Relaxed structures from a DFT study of an uncharged 180° domain wall in an NbOI2-type monolayer of NbOBr2; at +2% strain along the metal-oxygen chain axis with the other axis held

They can include metastable forms, forms that only their symmetry keeps from distorting, and reference structures, such as a clean host or a free molecule. Many lattices were held, and may come from another functional.

A free-standing sheet (4 Br, 2 Nb and 2 O atoms), relaxed in r2SCAN+rVV10:
8
Lattice="3.9465 0 0 0 6.9988 0 0 0 19" pbc="T T F"
Br 0.05 0 7.398
Br 0.05 3.499 7.722
Nb 0.05 1.501 9.5
O 2.023 1.533 9.5
Nb 0.05 5.497 9.5
O 2.023 5.466 9.5
Br 0.05 3.499 11.278
Br 0.05 0 11.602

A free-standing sheet (4 Br, 2 Nb and 2 O atoms), relaxed in r2SCAN+rVV10:
8
Lattice="3.9465 0 0 0 6.9988 0 0 0 19" pbc="T T F"
Br 0.007 0 7.436
Br 3.917 3.499 7.765
Nb 0.201 1.501 9.533
O 1.996 1.537 9.533
Nb 0.201 5.498 9.533
O 1.996 5.462 9.533
Br 3.917 3.499 11.301
Br 0.007 0 11.63

A free-standing sheet (8 Br, 4 Nb and 4 O atoms), relaxed in r2SCAN+rVV10:
16
Lattice="3.9465 0 0 0 13.9976 0 0 0 19" pbc="T T F"
Br 0.05 0 7.395
Br 0.05 6.999 7.395
Br 3.91 3.499 7.738
Br 0.137 10.498 7.738
Nb 0.194 1.497 9.5
O 1.992 1.516 9.5
Nb 0.194 5.502 9.5
O 1.992 5.483 9.5
O 2.055 8.514 9.5
Nb 3.853 8.496 9.5
O 2.055 12.482 9.5
Nb 3.853 12.501 9.5
Br 3.91 3.499 11.262
Br 0.137 10.498 11.262
Br 0.05 0 11.605
Br 0.05 6.999 11.605

A free-standing sheet (8 Br, 4 Nb and 4 O atoms), relaxed in r2SCAN+rVV10:
16
Lattice="3.9465 0 0 0 13.9976 0 0 0 19" pbc="T T F"
Br 0.007 0 7.403
Br 0.007 6.999 7.403
Br 3.918 3.499 7.731
Br 3.918 10.498 7.731
Nb 0.2 1.501 9.5
O 1.996 1.538 9.5
Nb 0.2 5.497 9.5
O 1.996 5.461 9.5
Nb 0.2 8.5 9.5
O 1.996 8.537 9.5
Nb 0.2 12.496 9.5
O 1.996 12.46 9.5
Br 3.918 3.499 11.269
Br 3.918 10.498 11.269
Br 0.007 0 11.597
Br 0.007 6.999 11.597

A free-standing sheet (8 Br, 4 Nb and 4 O atoms), relaxed in r2SCAN+rVV10:
16
Lattice="3.9465 0 0 0 13.9976 0 0 0 19" pbc="T T F"
Br 0.014 0 7.403
Br 0.086 6.999 7.403
Br 0.05 3.499 7.731
Br 0.05 10.498 7.731
O 1.976 1.538 9.5
Nb 3.772 1.501 9.5
Nb 0.275 5.497 9.5
O 2.071 5.461 9.5
Nb 0.275 8.5 9.5
O 2.071 8.537 9.5
O 1.976 12.46 9.5
Nb 3.772 12.496 9.5
Br 0.05 3.499 11.269
Br 0.05 10.498 11.269
Br 0.014 0 11.597
Br 0.086 6.999 11.597

A free-standing sheet (16 Br, 8 Nb and 8 O atoms), relaxed in r2SCAN+rVV10:
32
Lattice="3.9465 0 0 0 27.9952 0 0 0 19" pbc="T T F"
Br 0.05 0 7.395
Br 3.945 6.999 7.403
Br 0.05 13.998 7.395
Br 0.102 20.996 7.403
Br 3.909 3.497 7.735
Br 3.909 10.5 7.735
Br 0.138 17.495 7.735
Br 0.138 24.498 7.735
Nb 0.193 1.497 9.5
O 1.992 1.516 9.5
Nb 0.192 5.498 9.5
O 1.987 5.462 9.5
Nb 0.192 8.5 9.5
O 1.987 8.536 9.5
Nb 0.193 12.5 9.5
O 1.992 12.482 9.5
O 2.055 15.514 9.5
Nb 3.854 15.495 9.5
O 2.06 19.459 9.5
Nb 3.855 19.495 9.5
O 2.06 22.534 9.5
Nb 3.855 22.497 9.5
O 2.055 26.479 9.5
Nb 3.854 26.498 9.5
Br 3.909 3.497 11.265
Br 3.909 10.5 11.265
Br 0.138 17.495 11.265
Br 0.138 24.498 11.265
Br 0.05 0 11.605
Br 3.945 6.999 11.597
Br 0.05 13.998 11.605
Br 0.102 20.996 11.597

A free-standing sheet (16 Br, 8 Nb and 8 O atoms), relaxed in r2SCAN+rVV10:
32
Lattice="3.9465 0 0 0 27.9952 0 0 0 19" pbc="T T F"
Br 0.007 0 7.403
Br 0.007 6.999 7.403
Br 0.007 13.998 7.403
Br 0.007 20.996 7.403
Br 3.918 3.499 7.731
Br 3.918 10.498 7.731
Br 3.918 17.497 7.731
Br 3.918 24.496 7.731
Nb 0.2 1.501 9.5
O 1.996 1.538 9.5
Nb 0.2 5.497 9.5
O 1.996 5.461 9.5
Nb 0.2 8.5 9.5
O 1.996 8.537 9.5
Nb 0.2 12.496 9.5
O 1.996 12.46 9.5
Nb 0.2 15.499 9.5
O 1.996 15.535 9.5
Nb 0.2 19.495 9.5
O 1.996 19.459 9.5
Nb 0.2 22.498 9.5
O 1.996 22.534 9.5
Nb 0.2 26.494 9.5
O 1.996 26.457 9.5
Br 3.918 3.499 11.269
Br 3.918 10.498 11.269
Br 3.918 17.497 11.269
Br 3.918 24.496 11.269
Br 0.007 0 11.597
Br 0.007 6.999 11.597
Br 0.007 13.998 11.597
Br 0.007 20.996 11.597

A free-standing sheet (16 Br, 8 Nb and 8 O atoms), relaxed in r2SCAN+rVV10:
32
Lattice="3.9465 0 0 0 27.9952 0 0 0 19" pbc="T T F"
Br 0.016 0 7.403
Br 0.084 6.999 7.403
Br 0.084 13.998 7.403
Br 0.016 20.996 7.403
Br 0.05 3.499 7.73
Br 0.048 10.498 7.732
Br 0.05 17.497 7.73
Br 0.053 24.496 7.732
O 1.977 1.538 9.5
Nb 3.773 1.502 9.5
Nb 0.274 5.497 9.5
O 2.07 5.461 9.5
Nb 0.278 8.5 9.5
O 2.073 8.536 9.5
Nb 0.278 12.496 9.5
O 2.073 12.46 9.5
Nb 0.274 15.499 9.5
O 2.07 15.536 9.5
O 1.977 19.458 9.5
Nb 3.773 19.495 9.5
O 1.974 22.534 9.5
Nb 3.769 22.498 9.5
O 1.974 26.458 9.5
Nb 3.769 26.494 9.5
Br 0.05 3.499 11.27
Br 0.048 10.498 11.268
Br 0.05 17.497 11.27
Br 0.053 24.496 11.268
Br 0.016 0 11.597
Br 0.084 6.999 11.597
Br 0.084 13.998 11.597
Br 0.016 20.996 11.597

A free-standing sheet (4 Br, 2 Nb and 2 O atoms), relaxed in PBEsol:
8
Lattice="3.9409 0 0 0 6.9656 0 0 0 19" pbc="T T F"
Br 0.05 0 7.417
Br 0.05 3.483 7.737
Nb 0.05 1.5 9.5
O 2.021 1.531 9.5
O 2.021 5.434 9.5
Nb 0.05 5.466 9.5
Br 0.05 3.483 11.263
Br 0.05 0 11.583

A free-standing sheet (4 Br, 2 Nb and 2 O atoms), relaxed in PBEsol:
8
Lattice="3.9409 0 0 0 6.9656 0 0 0 19" pbc="T T F"
Br 0.007 0 7.456
Br 3.909 3.483 7.779
Nb 0.197 1.5 9.533
O 1.998 1.537 9.533
O 1.998 5.429 9.533
Nb 0.197 5.465 9.533
Br 3.909 3.483 11.286
Br 0.007 0 11.609

A free-standing sheet (8 Br, 4 Nb and 4 O atoms), relaxed in PBEsol:
16
Lattice="3.9409 0 0 0 13.9311 0 0 0 19" pbc="T T F"
Br 0.05 0 7.415
Br 0.05 6.966 7.415
Br 3.907 3.483 7.753
Br 0.134 10.448 7.753
Nb 0.194 1.496 9.5
O 1.999 1.514 9.5
Nb 0.194 5.47 9.5
O 1.999 5.451 9.5
O 2.042 8.48 9.5
Nb 3.847 8.462 9.5
O 2.042 12.417 9.5
Nb 3.847 12.435 9.5
Br 3.907 3.483 11.247
Br 0.134 10.448 11.247
Br 0.05 0 11.585
Br 0.05 6.966 11.585

A free-standing sheet (8 Br, 4 Nb and 4 O atoms), relaxed in PBEsol:
16
Lattice="3.9409 0 0 0 13.9311 0 0 0 19" pbc="T T F"
Br 0.007 0 7.423
Br 0.007 6.966 7.423
Br 3.909 3.483 7.746
Br 3.909 10.448 7.746
Nb 0.197 1.501 9.5
O 1.998 1.537 9.5
O 1.998 5.429 9.5
Nb 0.197 5.465 9.5
Nb 0.197 8.466 9.5
O 1.998 8.503 9.5
Nb 0.197 12.43 9.5
O 1.998 12.394 9.5
Br 3.909 3.483 11.254
Br 3.909 10.448 11.254
Br 0.007 0 11.577
Br 0.007 6.966 11.577

A free-standing sheet (8 Br, 4 Nb and 4 O atoms), relaxed in PBEsol:
16
Lattice="3.9409 0 0 0 13.9311 0 0 0 19" pbc="T T F"
Br 0.017 0 7.423
Br 0.083 6.966 7.423
Br 0.05 3.483 7.746
Br 0.05 10.448 7.746
O 1.97 1.536 9.5
Nb 3.772 1.5 9.5
O 2.071 5.429 9.5
Nb 0.269 5.465 9.5
Nb 0.269 8.466 9.5
O 2.071 8.502 9.5
O 1.97 12.395 9.5
Nb 3.772 12.431 9.5
Br 0.05 3.483 11.254
Br 0.05 10.448 11.254
Br 0.017 0 11.577
Br 0.083 6.966 11.577

A free-standing sheet (16 Br, 8 Nb and 8 O atoms), relaxed in PBEsol:
32
Lattice="3.9409 0 0 0 27.8623 0 0 0 19" pbc="T T F"
Br 0.05 0 7.415
Br 0.005 6.966 7.423
Br 0.05 13.931 7.415
Br 0.095 20.897 7.423
Br 3.907 3.481 7.75
Br 3.907 10.45 7.75
Br 0.134 17.412 7.75
Br 0.134 24.382 7.75
Nb 0.194 1.496 9.5
O 1.999 1.514 9.5
O 1.996 5.429 9.5
Nb 0.195 5.465 9.5
Nb 0.195 8.466 9.5
O 1.996 8.502 9.5
Nb 0.194 12.435 9.5
O 1.999 12.417 9.5
O 2.043 15.445 9.5
Nb 3.847 15.427 9.5
O 2.045 19.36 9.5
Nb 3.846 19.396 9.5
O 2.045 22.433 9.5
Nb 3.846 22.397 9.5
O 2.043 26.348 9.5
Nb 3.847 26.366 9.5
Br 3.907 3.481 11.25
Br 3.907 10.45 11.25
Br 0.134 17.412 11.25
Br 0.134 24.382 11.25
Br 0.05 0 11.585
Br 0.005 6.966 11.577
Br 0.05 13.931 11.585
Br 0.095 20.897 11.577

A free-standing sheet (16 Br, 8 Nb and 8 O atoms), relaxed in PBEsol:
32
Lattice="3.9409 0 0 0 27.8623 0 0 0 19" pbc="T T F"
Br 0.007 0 7.423
Br 0.007 6.966 7.423
Br 0.007 13.931 7.423
Br 0.007 20.897 7.423
Br 3.909 3.483 7.746
Br 3.909 10.448 7.746
Br 3.909 17.414 7.746
Br 3.909 24.379 7.746
Nb 0.197 1.501 9.5
O 1.998 1.537 9.5
O 1.998 5.429 9.5
Nb 0.197 5.465 9.5
Nb 0.197 8.466 9.5
O 1.998 8.503 9.5
Nb 0.197 12.43 9.5
O 1.998 12.394 9.5
Nb 0.197 15.432 9.5
O 1.998 15.468 9.5
Nb 0.197 19.396 9.5
O 1.998 19.36 9.5
Nb 0.197 22.397 9.5
O 1.998 22.434 9.5
O 1.998 26.325 9.5
Nb 0.197 26.362 9.5
Br 3.909 3.483 11.254
Br 3.909 10.448 11.254
Br 3.909 17.414 11.254
Br 3.909 24.379 11.254
Br 0.007 0 11.577
Br 0.007 6.966 11.577
Br 0.007 13.931 11.577
Br 0.007 20.897 11.577

A free-standing sheet (16 Br, 8 Nb and 8 O atoms), relaxed in PBEsol:
32
Lattice="3.9409 0 0 0 27.8623 0 0 0 19" pbc="T T F"
Br 0.019 0 7.423
Br 0.081 6.966 7.423
Br 0.081 13.931 7.423
Br 0.019 20.897 7.423
Br 0.05 3.483 7.746
Br 0.043 10.448 7.746
Br 0.05 17.414 7.746
Br 0.058 24.379 7.746
O 1.971 1.536 9.5
Nb 3.773 1.5 9.5
O 2.07 5.429 9.5
Nb 0.268 5.465 9.5
Nb 0.271 8.466 9.5
O 2.073 8.502 9.5
Nb 0.271 12.43 9.5
O 2.073 12.394 9.5
Nb 0.268 15.431 9.5
O 2.07 15.467 9.5
O 1.971 19.36 9.5
Nb 3.773 19.397 9.5
O 1.969 22.433 9.5
Nb 3.77 22.397 9.5
O 1.969 26.326 9.5
Nb 3.77 26.361 9.5
Br 0.05 3.483 11.254
Br 0.043 10.448 11.254
Br 0.05 17.414 11.254
Br 0.058 24.379 11.254
Br 0.019 0 11.577
Br 0.081 6.966 11.577
Br 0.081 13.931 11.577
Br 0.019 20.897 11.577

A free-standing sheet (4 Br, 2 Nb and 2 O atoms), relaxed in LDA:
8
Lattice="3.8902 0 0 0 6.9028 0 0 0 19" pbc="T T F"
Br 0.049 0 7.427
Br 0.049 3.451 7.742
Nb 0.049 1.489 9.5
O 1.995 1.524 9.5
Nb 0.049 5.414 9.5
O 1.995 5.379 9.5
Br 0.049 3.451 11.258
Br 0.049 0 11.573

A free-standing sheet (4 Br, 2 Nb and 2 O atoms), relaxed in LDA:
8
Lattice="3.8902 0 0 0 6.9028 0 0 0 19" pbc="T T F"
Br 0.012 0 7.465
Br 3.87 3.451 7.783
Nb 0.165 1.489 9.533
O 1.986 1.526 9.533
Nb 0.165 5.413 9.533
O 1.986 5.377 9.532
Br 3.87 3.452 11.283
Br 0.012 0 11.601

A free-standing sheet (8 Br, 4 Nb and 4 O atoms), relaxed in LDA:
16
Lattice="3.8902 0 0 0 13.8057 0 0 0 19" pbc="T T F"
Br 0.049 0 7.426
Br 0.049 6.903 7.426
Br 3.873 3.451 7.755
Br 0.116 10.354 7.755
Nb 0.166 1.486 9.5
O 1.99 1.51 9.5
Nb 0.166 5.417 9.5
O 1.99 5.393 9.5
O 1.999 8.413 9.5
Nb 3.823 8.389 9.5
O 1.999 12.296 9.5
Nb 3.823 12.319 9.5
Br 3.873 3.451 11.245
Br 0.116 10.354 11.245
Br 0.049 0 11.574
Br 0.049 6.903 11.574

A free-standing sheet (8 Br, 4 Nb and 4 O atoms), relaxed in LDA:
16
Lattice="3.8902 0 0 0 13.8057 0 0 0 19" pbc="T T F"
Br 0.012 0 7.432
Br 0.012 6.903 7.432
Br 3.87 3.451 7.75
Br 3.87 10.354 7.75
Nb 0.165 1.489 9.5
O 1.986 1.526 9.5
Nb 0.165 5.413 9.5
O 1.986 5.377 9.5
Nb 0.165 8.392 9.5
O 1.986 8.429 9.5
Nb 0.165 12.316 9.5
O 1.986 12.28 9.5
Br 3.87 3.451 11.25
Br 3.87 10.354 11.25
Br 0.012 0 11.568
Br 0.012 6.903 11.568

A free-standing sheet (8 Br, 4 Nb and 4 O atoms), relaxed in LDA:
16
Lattice="3.8902 0 0 0 13.8057 0 0 0 19" pbc="T T F"
Br 0.022 0 7.431
Br 0.077 6.903 7.431
Br 0.049 3.451 7.75
Br 0.049 10.354 7.75
O 1.942 1.525 9.5
Nb 3.764 1.489 9.5
Nb 0.225 5.414 9.5
O 2.047 5.378 9.5
Nb 0.225 8.392 9.5
O 2.047 8.428 9.5
O 1.942 12.28 9.5
Nb 3.764 12.317 9.5
Br 0.049 3.451 11.25
Br 0.049 10.354 11.25
Br 0.022 0 11.569
Br 0.077 6.903 11.569

A free-standing sheet (16 Br, 8 Nb and 8 O atoms), relaxed in LDA:
32
Lattice="3.8902 0 0 0 27.6114 0 0 0 19" pbc="T T F"
Br 0.049 0 7.427
Br 0.015 6.903 7.431
Br 0.049 13.806 7.427
Br 0.084 20.709 7.431
Br 3.873 3.45 7.752
Br 3.873 10.356 7.752
Br 0.116 17.256 7.752
Br 0.116 24.161 7.752
Nb 0.166 1.487 9.5
O 1.99 1.51 9.5
Nb 0.167 5.413 9.5
O 1.988 5.376 9.5
Nb 0.167 8.392 9.5
O 1.988 8.429 9.5
Nb 0.166 12.319 9.5
O 1.99 12.296 9.5
O 1.999 15.316 9.5
Nb 3.823 15.292 9.5
O 2.001 19.182 9.5
Nb 3.822 19.219 9.5
O 2.001 22.235 9.5
Nb 3.822 22.198 9.5
O 1.999 26.101 9.5
Nb 3.823 26.125 9.5
Br 3.873 3.45 11.248
Br 3.873 10.356 11.248
Br 0.116 17.256 11.248
Br 0.116 24.161 11.248
Br 0.049 0 11.573
Br 0.015 6.903 11.569
Br 0.049 13.806 11.573
Br 0.084 20.709 11.569

A free-standing sheet (16 Br, 8 Nb and 8 O atoms), relaxed in LDA:
32
Lattice="3.8902 0 0 0 27.6114 0 0 0 19" pbc="T T F"
Br 0.012 0 7.432
Br 0.012 6.903 7.432
Br 0.012 13.806 7.432
Br 0.012 20.709 7.432
Br 3.87 3.451 7.75
Br 3.87 10.354 7.75
Br 3.87 17.257 7.75
Br 3.87 24.16 7.75
Nb 0.165 1.489 9.5
O 1.986 1.526 9.5
Nb 0.165 5.413 9.5
O 1.986 5.377 9.5
Nb 0.165 8.392 9.5
O 1.986 8.429 9.5
Nb 0.165 12.316 9.5
O 1.986 12.28 9.5
Nb 0.165 15.295 9.5
O 1.986 15.332 9.5
Nb 0.165 19.219 9.5
O 1.986 19.182 9.5
Nb 0.165 22.198 9.5
O 1.986 22.235 9.5
Nb 0.165 26.122 9.5
O 1.986 26.085 9.5
Br 3.87 3.451 11.25
Br 3.87 10.354 11.25
Br 3.87 17.257 11.25
Br 3.87 24.16 11.25
Br 0.012 0 11.568
Br 0.012 6.903 11.568
Br 0.012 13.806 11.568
Br 0.012 20.709 11.568

A free-standing sheet (16 Br, 8 Nb and 8 O atoms), relaxed in LDA:
32
Lattice="3.8902 0 0 0 27.6114 0 0 0 19" pbc="T T F"
Br 0.023 0 7.431
Br 0.076 6.903 7.431
Br 0.076 13.806 7.431
Br 0.023 20.709 7.431
Br 0.049 3.451 7.749
Br 0.044 10.354 7.75
Br 0.049 17.257 7.749
Br 0.055 24.16 7.75
O 1.942 1.526 9.5
Nb 3.765 1.489 9.5
Nb 0.225 5.414 9.5
O 2.047 5.377 9.5
Nb 0.228 8.392 9.5
O 2.05 8.429 9.5
Nb 0.228 12.316 9.5
O 2.05 12.28 9.5
Nb 0.225 15.295 9.5
O 2.047 15.331 9.5
O 1.942 19.183 9.5
Nb 3.765 19.219 9.5
O 1.94 22.235 9.5
Nb 3.761 22.198 9.5
O 1.94 26.085 9.5
Nb 3.761 26.122 9.5
Br 0.049 3.451 11.251
Br 0.044 10.354 11.25
Br 0.049 17.257 11.251
Br 0.055 24.16 11.25
Br 0.023 0 11.569
Br 0.076 6.903 11.569
Br 0.076 13.806 11.569
Br 0.023 20.709 11.569
